Relaxed point defects in Ag2HgSnTeS3 (Cm)

Each is one defect in a periodic cell, named by the atoms that it adds and removes. Nearby atoms may have rearranged, and its site needn't be the most stable one. Unless it was free, the lattice is the bulk crystal's, which may come from another functional.

Ag in place of one Sn atom (Ag13Hg6S18Sn5Te6, charge -2, atomic moments summing to 0.7 μB), loosely relaxed in r2SCAN+rVV10:
48
Lattice="8.3618 -4.066 -6.0557 -8.5178 4.066 -6.0919 8.4398 8.1321 0.0181" pbc="T T T"
S 2.062 2.097 -10.757
S 6.258 6.181 -10.762
Hg 6.05 3.849 -9.381
Sn 1.873 4.047 -9.309
Sn 6.088 8.111 -9.313
Hg 2.114 -0.029 -9.1
S 4.085 8.106 -7.965
S -0.096 4.076 -7.916
S 8.306 4.062 -7.903
S 4.192 0.024 -7.743
Te 8.208 8.129 -7.57
Te 7.915 -0.017 -7.498
Te 12.411 4.038 -7.514
Te -4.519 4.064 -7.539
Te 3.981 4.122 -7.547
Te -0.29 8.151 -7.539
Ag 8.554 -2.307 -6.081
Ag 8.512 2.294 -6.111
Ag 0.061 2.351 -6.068
Ag 0.081 5.769 -6.058
Ag 8.454 5.773 -6.065
Ag -4.175 6.514 -6.108
Ag 4.256 9.765 -6.086
Ag 4.282 -1.708 -6.025
Ag 12.732 1.649 -6.04
Ag 4.256 1.748 -6.011
Ag 4.273 6.485 -6.03
Ag 0.064 10.536 -6.029
S -2.106 2.089 -4.863
S -2.108 6.027 -4.867
S 6.357 -2.135 -4.684
S 10.551 1.919 -4.708
S 2.101 1.985 -4.659
S 6.35 2.143 -4.674
S 6.334 6.016 -4.677
S 2.124 6.189 -4.675
S 10.528 6.211 -4.693
S 2.13 10.069 -4.684
Ag -2.415 4.055 -3.383
Hg 6.119 8.343 -3.293
Sn 1.904 0.021 -3.233
Hg 6.139 -0.001 -3.181
Sn 6.126 4.089 -3.227
Hg 10.322 4.069 -3.221
Sn 1.93 8.13 -3.215
Hg 1.719 4.09 -3.071
S 4.119 4.094 -1.897
S 8.378 8.127 -1.82

Hg in place of one S atom (Ag12Hg7S17Sn6Te6, charge +2), loosely relaxed in r2SCAN+rVV10:
48
Lattice="8.3618 -4.066 -6.0557 -8.5178 4.066 -6.0919 8.4398 8.1321 0.0181" pbc="T T T"
S 2.1 2.154 -10.888
S 6.228 6.2 -10.772
Hg 1.488 0.021 -9.679
Hg 6.127 4.023 -9.346
Sn 1.87 4.05 -9.347
Sn 6.022 8.106 -9.275
S 8.334 4.019 -7.93
S -0.077 4.114 -7.94
S 4.049 8.066 -7.909
Hg 3.842 0.013 -7.752
Te 4.007 3.916 -7.593
Te 8.199 8.074 -7.556
Te 8.082 0.013 -7.526
Te -4.514 4.057 -7.523
Te 12.426 4.237 -7.54
Te -0.299 8.191 -7.478
Ag 0.07 2.345 -6.222
Ag 8.503 -2.327 -6.072
Ag 12.737 1.801 -6.139
Ag 8.592 2.347 -6.073
Ag 8.391 5.68 -6.089
Ag 0.217 5.818 -6.129
Ag 4.256 6.337 -6.13
Ag -4.067 6.461 -6.137
Ag 4.346 9.783 -6.126
Ag 0.042 10.559 -5.978
Ag 4.187 -1.926 -5.623
Ag 4.205 1.97 -5.637
S -2.038 2.101 -4.822
S -1.998 6.002 -4.847
S 2.185 10.049 -4.786
S 1.968 1.914 -4.653
S 10.617 1.938 -4.696
S 6.437 2.148 -4.66
S 6.295 6.009 -4.712
S 2.177 6.181 -4.663
S 6.405 -2.118 -4.624
S 10.38 6.194 -4.645
Sn -2.219 4.062 -3.403
Sn 1.941 8.152 -3.25
Sn 1.875 -0.02 -3.154
Hg 10.295 3.993 -3.171
Hg 1.914 4.078 -3.156
Sn 6.159 4.102 -3.203
Hg 6.176 8.146 -3.243
Hg 6.142 0.04 -3.147
S 4.164 4.113 -1.838
S 8.339 8.129 -1.774

Hg in place of one S atom (Ag12Hg7S17Sn6Te6, charge -2), relaxed in r2SCAN+rVV10:
48
Lattice="8.3618 -4.066 -6.0557 -8.5178 4.066 -6.0919 8.4398 8.1321 0.0181" pbc="T T T"
S 1.99 2.589 -11.247
S 5.995 6.158 -10.671
Hg 2.822 -0.033 -10.25
Hg 6.15 3.888 -9.381
Sn 1.893 4.122 -9.447
Sn 6.077 8.011 -9.038
Hg 1.817 8.127 -8.938
Te 0.279 -0.1 -8.224
S 8.363 4.012 -7.92
S -0.018 4.064 -7.947
Te 12.43 4.31 -7.664
S 4.063 8.164 -7.671
Te 3.96 3.708 -7.623
Te -4.513 4.182 -7.57
Te 7.961 -0.111 -7.488
Hg 3.294 -0.043 -7.421
Te -0.425 8.267 -7.391
Ag 0.083 1.967 -6.442
Ag 8.435 6.052 -6.308
Ag 12.581 1.893 -6.227
Ag 8.678 2.202 -6.185
Ag 0.242 5.812 -6.157
Ag 4.198 6.108 -6.234
Ag 8.349 -2.484 -6.002
Ag -3.943 6.608 -6.042
Ag 4.299 10.042 -5.909
Ag -0.199 10.748 -5.733
Ag 4.144 -1.847 -5.527
Ag 4.205 1.676 -5.46
S 1.902 9.501 -5.181
S -1.91 2.128 -4.879
S -1.95 5.889 -4.805
S 6.331 5.985 -4.84
S 6.475 2.132 -4.71
S 1.898 1.891 -4.606
S 10.585 2.163 -4.577
S 2.187 5.925 -4.614
S 10.306 6.092 -4.553
S 6.31 -2.231 -4.521
Hg 6.14 8.18 -3.47
Sn -2.637 3.99 -3.25
Sn 6.213 4.094 -3.274
Sn 1.915 7.996 -3.347
Sn 1.82 -0.064 -3.159
Hg 6.224 -0.016 -3.149
Hg 1.805 3.956 -2.96
S 4.219 4.106 -1.901
S 8.276 8.033 -1.786

Hg in place of one S atom (Ag12Hg7S17Sn6Te6, charge +1, atomic moments summing to 0.7 μB), loosely relaxed in r2SCAN+rVV10:
48
Lattice="8.3618 -4.066 -6.0557 -8.5178 4.066 -6.0919 8.4398 8.1321 0.0181" pbc="T T T"
S 2.107 2.168 -10.925
S 6.251 6.196 -10.76
Hg 1.533 0.024 -9.716
Hg 6.125 3.946 -9.411
Sn 1.896 4.051 -9.364
Sn 6.051 8.094 -9.254
S 8.345 4.019 -7.96
S -0.054 4.128 -7.962
S 4.062 8.058 -7.912
Te 4.035 3.916 -7.608
Te 8.252 8.069 -7.578
Hg 3.656 0.004 -7.531
Te 7.9 0.016 -7.531
Te -4.518 4.054 -7.525
Te 12.46 4.218 -7.545
Te -0.301 8.178 -7.464
Ag 0.129 2.355 -6.259
Ag -4.039 6.483 -6.166
Ag 8.495 -2.32 -6.11
Ag 12.759 1.788 -6.129
Ag 8.586 2.337 -6.108
Ag 8.398 5.663 -6.101
Ag 0.269 5.785 -6.112
Ag 4.292 6.322 -6.135
Ag 4.408 9.78 -6.139
Ag 0.062 10.56 -5.976
Ag 4.209 -1.976 -5.572
Ag 4.215 2.001 -5.579
S -1.98 2.107 -4.861
S -1.971 5.986 -4.892
S 2.221 10.037 -4.805
S 10.619 1.946 -4.71
S 6.323 6.016 -4.697
S 6.433 -2.128 -4.595
S 1.968 1.969 -4.603
S 6.457 2.168 -4.638
S 2.22 6.173 -4.641
S 10.38 6.176 -4.625
Sn -2.496 4.059 -3.43
Hg 6.177 8.22 -3.3
Sn 1.87 -0.007 -3.17
Hg 10.288 3.984 -3.157
Sn 6.146 4.119 -3.184
Sn 1.973 8.156 -3.248
Hg 6.143 0.05 -3.145
Hg 1.762 4.129 -3.077
S 4.125 4.128 -1.863
S 8.338 8.116 -1.785

Hg in place of one Te atom (Ag12Hg7S18Sn6Te5, charge +2), loosely relaxed in r2SCAN+rVV10:
48
Lattice="8.3618 -4.066 -6.0557 -8.5178 4.066 -6.0919 8.4398 8.1321 0.0181" pbc="T T T"
S 1.965 2.15 -10.791
S 6.159 6.193 -10.777
Hg 2.35 0.003 -9.527
Hg 5.966 4.038 -9.288
Sn 1.812 4.062 -9.252
Sn 6.014 8.127 -9.337
S -0.198 3.864 -7.92
S 8.248 4.262 -7.912
S 4.11 8.134 -7.888
S 4.217 0.018 -7.842
Hg -0.085 -0.003 -7.619
Te 8.229 0.029 -7.516
Te 12.356 4.035 -7.498
Te -4.537 4.085 -7.525
Te 3.903 4.059 -7.487
Te -0.26 8.134 -7.534
Ag 8.526 2.485 -6.165
Ag 0.012 5.677 -6.205
Ag 8.412 -2.382 -6.053
Ag 4.24 -1.724 -6.069
Ag 12.614 1.615 -6.077
Ag 4.226 9.83 -6.066
Ag 4.353 1.721 -5.995
Ag -4.175 6.459 -6.05
Ag 4.193 6.469 -6.041
Ag -0.06 10.531 -6.047
Ag 0.07 2.423 -5.943
Ag 8.517 5.689 -5.928
S 6.29 -2.128 -4.684
S 2.132 1.892 -4.74
S 10.508 1.902 -4.689
S -2.128 2.09 -4.736
S 6.429 2.121 -4.703
S -2.088 6.006 -4.735
S 6.305 6.018 -4.742
S 2.023 6.23 -4.735
S 10.551 6.226 -4.683
S 2.03 10.058 -4.717
Sn -2.195 4.062 -3.27
Hg 1.954 4.082 -3.261
Sn 6.179 4.064 -3.253
Sn 1.889 0.013 -3.196
Hg 6.051 0.032 -3.216
Hg 10.348 4.036 -3.218
Sn 1.89 8.122 -3.203
Hg 6.108 8.099 -3.186
S 4.196 4.022 -1.88
S 8.343 8.136 -1.827

Hg in place of one Te atom (Ag12Hg7S18Sn6Te5, charge -2), relaxed in r2SCAN+rVV10:
48
Lattice="8.3618 -4.066 -6.0557 -8.5178 4.066 -6.0919 8.4398 8.1321 0.0181" pbc="T T T"
S 6.177 6.213 -10.883
S 2.082 2.159 -10.816
Sn 1.82 4.035 -9.382
Hg 5.926 4.204 -9.37
Sn 6.34 8.112 -9.157
Hg 1.09 0.002 -8.842
S 3.948 0.06 -8.118
S -0.174 3.905 -7.987
S 8.285 4.262 -7.973
S 4.064 8.132 -7.993
Te 12.361 4.074 -7.572
Te 8.153 -0.034 -7.486
Te -4.497 4.063 -7.515
Te 3.882 4.064 -7.531
Te -0.359 8.173 -7.522
Hg 7.722 8.125 -6.465
Ag 4.321 -1.535 -6.265
Ag 4.365 1.571 -6.193
Ag 8.439 2.479 -6.204
Ag 0.054 5.69 -6.222
Ag 12.618 1.679 -6.111
Ag 4.29 6.519 -6.118
Ag 4.365 9.72 -6.096
Ag 8.512 -2.445 -5.964
Ag -4.11 6.438 -6.016
Ag 0.215 2.648 -5.881
Ag 0.094 10.55 -5.949
Ag 8.647 5.48 -5.829
S 6.254 -2.182 -4.813
S 2.094 6.189 -4.755
S 2.208 10.053 -4.765
S 2.25 1.924 -4.68
S 10.47 1.961 -4.711
S 6.343 2.057 -4.713
S -2.063 2.245 -4.689
S 6.317 5.909 -4.691
S -2.016 6.074 -4.697
S 10.688 6.201 -4.653
Hg 6.006 -0.168 -3.313
Sn 1.913 8.187 -3.327
Hg 6.15 8.154 -3.261
Sn 1.935 -0.008 -3.223
Sn 6.08 3.967 -3.224
Hg 1.841 4.125 -3.239
Sn -2.336 4.174 -3.2
Hg 10.361 4.012 -3.078
S 4.102 3.993 -1.86
S 8.394 8.113 -1.827

Hg in place of one Te atom (Ag12Hg7S18Sn6Te5, charge +1, atomic moments summing to 0.7 μB), relaxed in r2SCAN+rVV10:
48
Lattice="8.3618 -4.066 -6.0557 -8.5178 4.066 -6.0919 8.4398 8.1321 0.0181" pbc="T T T"
S 1.971 2.144 -10.798
S 6.118 6.238 -10.8
Hg 2.309 0.003 -9.483
Hg 5.938 4.123 -9.358
Sn 1.793 4.05 -9.26
Sn 6.146 8.12 -9.184
S 4.249 0.01 -7.867
S -0.216 3.856 -7.93
S 8.229 4.276 -7.931
S 4.078 8.15 -7.885
Hg 0.168 -0.022 -7.509
Te 8.243 0.015 -7.519
Te 3.899 4.043 -7.509
Te 12.328 4.03 -7.505
Te -4.523 4.117 -7.532
Te -0.272 8.14 -7.545
Ag 8.485 2.494 -6.194
Ag -0.002 5.676 -6.23
Ag 4.228 -1.726 -6.088
Ag 12.583 1.605 -6.067
Ag 4.183 6.462 -6.07
Ag 4.222 9.855 -6.084
Ag 8.389 -2.391 -6.035
Ag 4.35 1.709 -6.017
Ag -4.167 6.487 -6.036
Ag -0.089 10.529 -6.037
Ag 0.084 2.449 -5.924
Ag 8.516 5.649 -5.894
S 6.259 -2.172 -4.697
S 2.15 1.898 -4.716
S 10.463 1.89 -4.691
S -2.127 2.09 -4.743
S 6.414 2.12 -4.695
S -2.078 6.014 -4.728
S 6.289 6.018 -4.749
S 2.009 6.24 -4.749
S 10.563 6.205 -4.659
S 2.028 10.07 -4.729
Hg 6.025 -0.048 -3.285
Sn -2.172 4.063 -3.277
Hg 1.954 4.104 -3.273
Sn 6.181 4.067 -3.253
Sn 1.894 0 -3.196
Hg 10.393 4.008 -3.177
Sn 1.873 8.139 -3.218
Hg 6.1 8.104 -3.183
S 4.19 4.029 -1.894
S 8.344 8.136 -1.827

Hg in place of one Te atom (Ag12Hg7S18Sn6Te5, charge -1, atomic moments summing to 0.7 μB), relaxed in r2SCAN+rVV10:
48
Lattice="8.3618 -4.066 -6.0557 -8.5178 4.066 -6.0919 8.4398 8.1321 0.0181" pbc="T T T"
S 6.179 6.185 -10.878
S 2.058 2.206 -10.837
Hg 0.968 -0.006 -9.436
Hg 5.917 4.166 -9.352
Sn 5.938 0.071 -9.251
Sn 1.798 4.055 -9.337
Sn 6.44 8.135 -9.299
Hg 2.077 8.075 -9.109
S 3.837 0.062 -8.12
S -0.204 3.878 -7.972
S 8.269 4.262 -7.96
S 4.316 8.103 -7.908
Te -0.238 8.102 -7.555
Te 8.097 0.034 -7.501
Te 3.876 4.046 -7.511
Te -4.495 4.074 -7.506
Te 12.334 4.085 -7.525
Hg 8.138 8.14 -6.604
Ag 4.197 -1.507 -6.24
Ag 4.306 1.553 -6.164
Ag 0.012 5.658 -6.172
Ag 12.596 1.686 -6.085
Ag 8.474 2.505 -6.146
Ag 4.258 6.447 -6.05
Ag 4.36 9.777 -6.09
Ag 8.469 -2.35 -6.01
Ag -4.119 6.46 -6.047
Ag 0.058 10.454 -6.012
Ag 0.138 2.695 -5.811
Ag 8.619 5.458 -5.809
S 6.21 -2.143 -4.84
S 2.187 10.012 -4.77
S 2.205 1.923 -4.652
S 10.483 1.977 -4.671
S 6.319 2.097 -4.734
S -2.067 6.037 -4.69
S 6.336 5.96 -4.674
S 2.071 6.164 -4.728
S -2.093 2.191 -4.648
S 10.653 6.181 -4.595
Hg 5.997 -0.11 -3.323
Sn 1.899 8.148 -3.293
Sn 1.917 -0.005 -3.183
Sn 6.144 4.004 -3.221
Hg 1.857 4.094 -3.185
Hg 6.136 8.128 -3.187
S 4.157 4.034 -1.857
S 8.382 8.122 -1.78

Hg in place of one Ag atom (Ag11Hg7S18Sn6Te6, charge +1), loosely relaxed in r2SCAN+rVV10:
48
Lattice="8.3618 -4.066 -6.0557 -8.5178 4.066 -6.0919 8.4398 8.1321 0.0181" pbc="T T T"
S 2.011 2.094 -10.762
S 6.279 6.183 -10.783
Hg 1.806 -0.106 -9.252
Sn 1.821 4.08 -9.301
Hg 6.018 4.051 -9.293
Sn 6.075 8.104 -9.302
S 4.08 0 -7.919
S -0.151 4.063 -7.926
S 8.288 4.061 -7.927
S 4.091 8.132 -7.945
Te 8.181 0.2 -7.571
Te -4.519 4.031 -7.521
Te 3.917 4.057 -7.521
Te 12.341 4.07 -7.473
Te -0.293 8.088 -7.535
Te 8.14 8.135 -7.49
Hg 8.479 -2.181 -6.206
Ag 4.279 -1.662 -6.056
Ag 4.28 1.676 -6.062
Ag 12.745 1.673 -6.055
Ag 0.076 2.399 -6.075
Ag 8.511 5.729 -6.071
Ag -4.187 6.427 -6.081
Ag 4.312 6.461 -6.086
Ag 4.321 9.769 -6.064
Ag 0.078 10.432 -6.056
Ag 0.071 5.714 -6.047
Ag 8.533 2.536 -5.939
S 6.334 -2.116 -4.682
S 2.117 1.919 -4.707
S 10.594 1.927 -4.691
S -2.071 2.102 -4.712
S 6.332 2.15 -4.709
S -2.117 5.983 -4.735
S 6.356 6.007 -4.698
S 2.143 6.206 -4.731
S 10.554 6.207 -4.688
S 2.155 10.042 -4.72
Sn -2.337 4.043 -3.277
Hg 1.974 4.059 -3.267
Sn 1.927 -0.005 -3.222
Hg 6.113 0.075 -3.178
Sn 6.136 4.079 -3.217
Hg 10.334 4.077 -3.199
Sn 1.916 8.117 -3.233
Hg 6.034 8.114 -3.219
S 4.162 4.053 -1.833
S 8.366 8.092 -1.8

Hg in place of one Sn atom (Ag12Hg7S18Sn5Te6, charge -2), loosely relaxed in r2SCAN+rVV10:
48
Lattice="8.3618 -4.066 -6.0557 -8.5178 4.066 -6.0919 8.4398 8.1321 0.0181" pbc="T T T"
S 6.24 6.201 -10.769
S 2.062 2.086 -10.738
Hg 6.036 3.908 -9.386
Sn 1.871 4.043 -9.313
Sn 6.047 8.128 -9.308
Hg 1.994 -0.031 -9.11
S 4.05 8.124 -7.957
S -0.102 4.069 -7.924
S 8.3 4.075 -7.927
S 4.066 0.009 -7.75
Te 12.397 4.03 -7.526
Te -4.531 4.074 -7.536
Te 3.976 4.116 -7.544
Te -0.293 8.149 -7.524
Te 8.137 8.118 -7.539
Te 8.095 -0.006 -7.423
Ag 8.538 -2.374 -6.062
Ag 12.723 1.645 -6.062
Ag 0.098 2.361 -6.079
Ag 8.524 2.379 -6.081
Ag 8.485 5.746 -6.057
Ag 0.115 5.754 -6.072
Ag -4.186 6.509 -6.094
Ag 4.293 6.489 -6.054
Ag 4.253 9.786 -6.083
Ag 4.288 -1.735 -6.034
Ag 4.286 1.752 -6.027
Ag 0.048 10.545 -6.038
S -2.095 2.065 -4.868
S -2.085 6.062 -4.875
S 6.355 -2.128 -4.688
S 10.579 1.929 -4.679
S 2.124 1.973 -4.672
S 6.367 2.137 -4.681
S 6.341 5.994 -4.684
S 2.148 6.2 -4.692
S 10.537 6.21 -4.687
S 2.113 10.076 -4.694
Hg -2.338 4.065 -3.294
Hg 6.101 8.282 -3.309
Sn 1.895 0.023 -3.233
Hg 6.123 0.002 -3.184
Sn 6.136 4.073 -3.219
Hg 10.302 4.071 -3.219
Sn 1.923 8.137 -3.231
Hg 1.761 4.094 -3.126
S 4.135 4.076 -1.899
S 8.359 8.123 -1.839

Hg in place of one Sn atom (Ag12Hg7S18Sn5Te6, charge -1, atomic moments summing to 0.7 μB), loosely relaxed in r2SCAN+rVV10:
48
Lattice="8.3618 -4.066 -6.0557 -8.5178 4.066 -6.0919 8.4398 8.1321 0.0181" pbc="T T T"
S 6.246 6.201 -10.772
S 2.072 2.096 -10.745
Hg 6.033 3.919 -9.389
Sn 1.868 4.046 -9.311
Sn 6.056 8.122 -9.305
Hg 1.974 -0.027 -9.138
S 4.054 8.113 -7.953
S 8.299 4.044 -7.914
S -0.103 4.067 -7.915
S 4.061 0.005 -7.765
Te -4.519 4.071 -7.522
Te 3.986 4.096 -7.525
Te 12.412 4.05 -7.506
Te 8.146 8.107 -7.532
Te -0.287 8.159 -7.519
Te 8.114 -0.011 -7.412
Ag 12.72 1.646 -6.057
Ag 0.092 2.357 -6.085
Ag 8.512 2.379 -6.067
Ag 8.474 5.728 -6.063
Ag 0.096 5.76 -6.079
Ag -4.181 6.519 -6.112
Ag 4.28 6.487 -6.053
Ag 4.254 9.773 -6.089
Ag 8.549 -2.389 -6.05
Ag 4.283 -1.715 -6.038
Ag 4.282 1.73 -6.04
Ag 0.049 10.56 -6.049
S -2.096 2.063 -4.867
S -2.095 6.066 -4.869
S 6.354 -2.131 -4.685
S 10.574 1.929 -4.679
S 2.123 1.972 -4.676
S 6.353 2.138 -4.674
S 6.336 5.998 -4.688
S 2.135 6.197 -4.691
S 10.53 6.214 -4.686
S 2.114 10.072 -4.698
Hg -2.328 4.065 -3.308
Hg 6.102 8.28 -3.312
Sn 1.908 0.026 -3.231
Hg 6.128 -0.003 -3.181
Sn 6.139 4.082 -3.219
Hg 10.304 4.074 -3.218
Sn 1.926 8.137 -3.234
Hg 1.766 4.091 -3.144
S 4.131 4.097 -1.896
S 8.362 8.153 -1.83

Sn in place of one S atom (Ag12Hg6S17Sn7Te6, charge -2), loosely relaxed in r2SCAN+rVV10:
48
Lattice="8.3618 -4.066 -6.0557 -8.5178 4.066 -6.0919 8.4398 8.1321 0.0181" pbc="T T T"
Sn 2.376 2.325 -11.44
S 6.146 6.195 -10.64
Hg 1.531 0.265 -9.744
Sn 1.764 4.098 -9.313
Hg 5.878 3.975 -9.216
Sn 5.981 8.146 -9.177
Sn 6.136 0.092 -8.913
S 3.743 0.086 -8.173
S 8.27 3.876 -7.863
S -0.199 4.158 -7.827
S 4.058 8.264 -7.742
Te -4.49 4.118 -7.6
Te -0.341 8.006 -7.556
Te 12.417 4.101 -7.513
Te 8.159 8.093 -7.538
Te 3.815 4.184 -7.428
Te 8.726 -0.43 -6.876
Ag -3.456 6.687 -6.45
Ag 4.257 -1.448 -6.274
Ag 4.194 1.618 -6.247
Ag 8.713 5.664 -6.192
Ag -0.047 2.358 -6.082
Ag -0.166 10.365 -6.099
Ag 12.628 1.716 -6.008
Ag 8.583 2.234 -6.012
Ag 4.359 6.524 -5.967
Ag 0.153 5.691 -5.891
Ag 8.354 -3.025 -5.806
Ag 4.158 9.993 -5.849
S 6.273 2.092 -4.834
S 6.518 6.05 -4.813
S 6.181 -2.186 -4.705
S 2.062 1.93 -4.745
S -2.16 2.299 -4.668
S 10.638 6.231 -4.715
S 1.92 9.864 -4.707
S -2.021 6.042 -4.63
S 2.212 6.039 -4.577
S 10.597 2.144 -4.511
Sn 6.234 4.091 -3.417
Hg 6.018 8.258 -3.41
Sn 1.889 0.008 -3.262
Hg 6.209 0.004 -3.238
Sn 1.893 8.026 -3.173
Hg 1.855 3.938 -3.101
Hg 10.377 4.24 -3.072
S 4.297 4.252 -2.016
S 8.3 7.956 -1.968

Sn in place of one S atom (Ag12Hg6S17Sn7Te6, charge -1, atomic moments summing to 0.6 μB), loosely relaxed in r2SCAN+rVV10:
48
Lattice="8.3618 -4.066 -6.0557 -8.5178 4.066 -6.0919 8.4398 8.1321 0.0181" pbc="T T T"
Sn 2.183 2.362 -11.628
S 6.18 6.217 -10.663
Hg 1.489 0.381 -9.837
Sn 1.811 4.038 -9.357
Sn 6.019 8.146 -9.158
Sn 6.044 0.035 -9.136
Hg 5.97 4.138 -9.098
S 3.874 0.014 -8.089
S 8.294 3.931 -7.807
S -0.122 4.145 -7.827
S 4.054 8.181 -7.782
Te -4.472 3.976 -7.552
Te 12.416 4.103 -7.499
Te -0.331 8.087 -7.537
Te 8.242 8.079 -7.549
Te 3.82 4.119 -7.411
Te 8.227 -0.286 -7.31
Ag -3.517 6.41 -6.403
Ag 4.336 -1.517 -6.162
Ag 4.248 1.595 -6.19
Ag 0.066 2.335 -6.103
Ag 8.668 5.707 -6.094
Ag 8.215 -2.896 -6
Ag 12.655 1.726 -6.01
Ag 8.576 2.185 -6.019
Ag 0.096 5.771 -5.959
Ag 4.271 6.482 -5.956
Ag -0.077 10.453 -6.029
Ag 4.211 9.796 -5.84
S 6.299 2.119 -4.765
S 6.452 6.038 -4.806
S 2.133 1.967 -4.693
S -2.094 2.245 -4.712
S 10.656 6.238 -4.693
S 1.999 9.949 -4.66
S 6.249 -2.138 -4.61
S 10.587 2.1 -4.563
S 2.145 6.112 -4.578
S -2.001 6.086 -4.538
Sn 6.205 4.115 -3.351
Hg 6.013 8.2 -3.365
Sn 1.931 0.025 -3.252
Sn 1.888 8.084 -3.158
Hg 6.238 0.094 -3.143
Hg 1.891 4.012 -3.089
Hg 10.355 4.188 -3.124
S 8.321 7.918 -1.997
S 4.278 4.141 -1.897

Sn in place of one Te atom (Ag12Hg6S18Sn7Te5, charge -2), loosely relaxed in r2SCAN+rVV10:
48
Lattice="8.3618 -4.066 -6.0557 -8.5178 4.066 -6.0919 8.4398 8.1321 0.0181" pbc="T T T"
S 6.208 6.234 -10.831
S 1.935 1.902 -10.496
Sn 1.853 4.01 -9.327
Hg 6.018 4.201 -9.328
Sn 5.999 0.079 -9.215
Sn 6.028 8.12 -9.22
Hg 1.36 -0.618 -8.757
S 3.875 8.136 -8.067
S 3.966 0.048 -7.959
S 8.401 3.987 -7.971
S -0.126 4.123 -7.943
Te 12.569 4.066 -7.674
Te -0.555 8.097 -7.614
Te -4.465 4.006 -7.538
Te 3.955 4.065 -7.504
Te 8.087 -0.073 -7.446
Sn -0.6 0.399 -7.075
Ag 9.09 5.775 -6.431
Ag 12.703 1.688 -6.184
Ag 4.378 -1.601 -6.149
Ag 4.345 1.633 -6.073
Ag 0.1 5.813 -6.054
Ag 4.285 6.542 -6.143
Ag 4.281 9.691 -6.124
Ag 0.065 10.389 -6.124
Ag 8.573 -2.508 -5.993
Ag 8.423 2.362 -6.009
Ag 0.18 2.742 -5.886
Ag -4.299 6.242 -5.769
S 6.774 6.692 -5.586
S 6.324 -2.191 -4.716
S 10.554 1.876 -4.727
S -2.15 2.333 -4.749
S 2.21 6.043 -4.701
S 2.134 9.996 -4.722
S 2.194 1.971 -4.643
S 6.302 2.151 -4.642
S -2.062 6.062 -4.636
S 10.697 6.167 -4.64
Hg 6.23 8.054 -3.501
Sn 5.82 4.381 -3.444
Hg 6.098 0.01 -3.323
Sn 2.018 8.023 -3.32
Sn 1.959 -0.003 -3.236
Hg 10.083 3.967 -3.181
Hg 1.999 4.036 -2.919
S 8.398 8.096 -1.878
S 4.136 3.786 -1.618

Sn in place of one Ag atom (Ag11Hg6S18Sn7Te6, charge +3), loosely relaxed in r2SCAN+rVV10:
48
Lattice="8.3618 -4.066 -6.0557 -8.5178 4.066 -6.0919 8.4398 8.1321 0.0181" pbc="T T T"
S 1.852 2.08 -10.806
S 6.353 6.121 -10.817
Hg 5.942 4.024 -9.34
Sn 1.771 4.158 -9.308
Sn 6.165 7.994 -9.31
Hg 1.833 -0.383 -9.162
S 8.233 3.965 -7.961
S 4.15 8.118 -8.011
S 4.081 0.035 -7.907
S -0.204 4.061 -7.948
Te 8.192 0.324 -7.593
Te 3.87 4.053 -7.555
Te -0.225 8.073 -7.554
Te -4.483 3.871 -7.511
Te 8.189 8.151 -7.465
Te 12.275 4.075 -7.415
Sn 8.387 -2.076 -6.187
Ag 8.5 5.686 -6.158
Ag 4.23 1.721 -6.058
Ag 12.809 1.687 -6.055
Ag 0.101 2.436 -6.087
Ag -4.292 6.259 -6.111
Ag 4.335 6.455 -6.115
Ag 0.146 10.375 -6.095
Ag 4.253 -1.631 -6.033
Ag 0.029 5.697 -6.044
Ag 4.43 9.599 -6.008
Ag 8.563 2.661 -5.834
S 6.302 2.258 -4.758
S -2.17 5.959 -4.766
S 2.131 6.174 -4.773
S 2.208 9.954 -4.75
S 6.376 -2.113 -4.729
S 2.108 1.965 -4.672
S 10.638 1.95 -4.723
S -2 2.071 -4.659
S 6.377 6.054 -4.696
S 10.496 6.27 -4.689
Sn -2.375 4.042 -3.302
Hg 2.145 4.112 -3.264
Hg 5.838 8.088 -3.26
Sn 1.958 0.049 -3.195
Sn 6.164 4.144 -3.192
Hg 10.375 4.121 -3.228
Sn 1.889 8.051 -3.233
Hg 6.071 0.396 -3.09
S 4.218 4.017 -1.767
S -0.068 0.06 -1.661

Sn in place of one Ag atom (Ag11Hg6S18Sn7Te6, charge +1), relaxed in r2SCAN+rVV10:
48
Lattice="8.3618 -4.066 -6.0557 -8.5178 4.066 -6.0919 8.4398 8.1321 0.0181" pbc="T T T"
S 6.247 6.237 -10.772
S 2.169 2.264 -10.691
Hg 6.03 4.086 -9.278
Hg 1.867 0.025 -9.24
Sn 1.89 4.204 -9.241
Sn 6.015 8.127 -9.244
S 4.107 0.054 -7.894
S 8.274 3.984 -7.884
S -0.133 4.054 -7.939
S 4.032 8.154 -7.9
Te 12.381 4.026 -7.562
Te -4.634 4.078 -7.515
Te 3.967 4.128 -7.475
Te -0.289 8.114 -7.521
Te 8.151 8.142 -7.51
Te 8.164 -0.132 -7.411
Ag 4.367 -1.726 -6.188
Ag 4.346 1.742 -6.058
Ag 0.105 2.392 -6.078
Ag 0.084 5.718 -6.093
Ag 8.549 5.731 -6.113
Ag -4.046 6.464 -6.052
Ag 4.236 9.823 -6.053
Ag 0.021 10.512 -6.118
Ag 12.729 1.659 -6.04
Ag 8.548 2.332 -6.027
Ag 4.181 6.517 -5.996
Sn 8.461 -2.77 -5.914
S -2.1 2.171 -4.791
S 6.341 5.956 -4.824
S 10.633 6.182 -4.806
S 2.161 1.977 -4.747
S 10.606 2.018 -4.669
S 6.38 2.149 -4.682
S -2.021 5.981 -4.653
S 2.084 10.079 -4.689
S 6.243 -2.036 -4.581
S 2.07 6.156 -4.64
Hg 5.941 8.116 -3.452
Sn 1.925 -0.018 -3.38
Sn -2.303 4.025 -3.236
Sn 6.158 4.119 -3.247
Hg 10.29 4.179 -3.223
Sn 1.872 8.135 -3.222
Hg 6.073 0.203 -3.052
Hg 1.942 4.024 -3.137
S 8.289 7.944 -2.174
S 4.204 4.045 -1.829
